Relaxed crystal structures

CuScHf2N4 (P-3m1), relaxed in r2SCAN:
{"group": "P-3m1", "cell": {"a": 3.251, "c": 10.913}, "sites": [["Cu", "1a", 0, 0, 0], ["Sc", "1b", 0, 0, 0.5], ["Hf", "2d", "1/3", "2/3", 0.2516], ["N", "2c", 0, 0, 0.1692], ["N", "2d", "1/3", "2/3", 0.6169]]}

CuScTi2N4 (P-3m1), relaxed in r2SCAN:
{"group": "P-3m1", "cell": {"a": 3.081, "c": 10.663}, "sites": [["Cu", "1a", 0, 0, 0], ["Sc", "1b", 0, 0, 0.5], ["Ti", "2d", "1/3", "2/3", 0.2529], ["N", "2c", 0, 0, 0.1725], ["N", "2d", "1/3", "2/3", 0.6215]]}

CuSc2Hf2N5 (R-3m), relaxed in r2SCAN:
{"group": "R-3m", "cell": {"a": 3.237, "c": 40.545}, "sites": [["Cu", "3a", 0, 0, 0], ["Hf", "6c", 0, 0, 0.4013], ["Sc", "6c", 0, 0, 0.1348], ["N", "6c", 0, 0, 0.0455], ["N", "6c", 0, 0, 0.23], ["N", "3b", 0, 0, 0.5]]}

CuAlHf2N4 (P3m1), relaxed in r2SCAN:
{"group": "P3m1", "cell": {"a": 3.239, "c": 10.766}, "sites": [["Cu", "1a", 0, 0, 0], ["N", "1a", 0, 0, 0.1749], ["Al", "1b", "1/3", "2/3", 0.2129], ["N", "1b", "1/3", "2/3", 0.3928], ["Hf", "1a", 0, 0, 0.4795], ["N", "1c", "2/3", "1/3", 0.6101], ["Hf", "1b", "1/3", "2/3", 0.7451], ["N", "1a", 0, 0, 0.8278]]}

CuAl2Hf2N5 (R-3m), relaxed in r2SCAN:
{"group": "R-3m", "cell": {"a": 3.219, "c": 39.569}, "sites": [["Cu", "3a", 0, 0, 0], ["Al", "6c", 0, 0, 0.2757], ["Hf", "6c", 0, 0, 0.1304], ["N", "6c", 0, 0, 0.0479], ["N", "6c", 0, 0, 0.2262], ["N", "3b", 0, 0, 0.5]]}

CuScHf2N4 (Cmmm), relaxed in r2SCAN:
{"group": "Cmmm", "cell": {"a": 9.032, "b": 6.496, "c": 3.206}, "sites": [["Cu", "2d", 0, 0, 0.5], ["Sc", "2b", 0.5, 0, 0], ["Hf", "4f", 0.25, 0.25, 0.5], ["N", "4j", 0, 0.279, 0.5], ["N", "4g", 0.2572, 0, 0]]}

CuScHf2N4 (P63/mmc), relaxed in r2SCAN:
{"group": "P6_3/mmc", "cell": {"a": 3.251, "c": 21.819}, "sites": [["Cu", "2b", 0, 0, 0.25], ["Sc", "2a", 0, 0, 0], ["Hf", "4f", "1/3", "2/3", 0.1242], ["N", "4e", 0, 0, 0.1655], ["N", "4f", "1/3", "2/3", 0.9415]]}
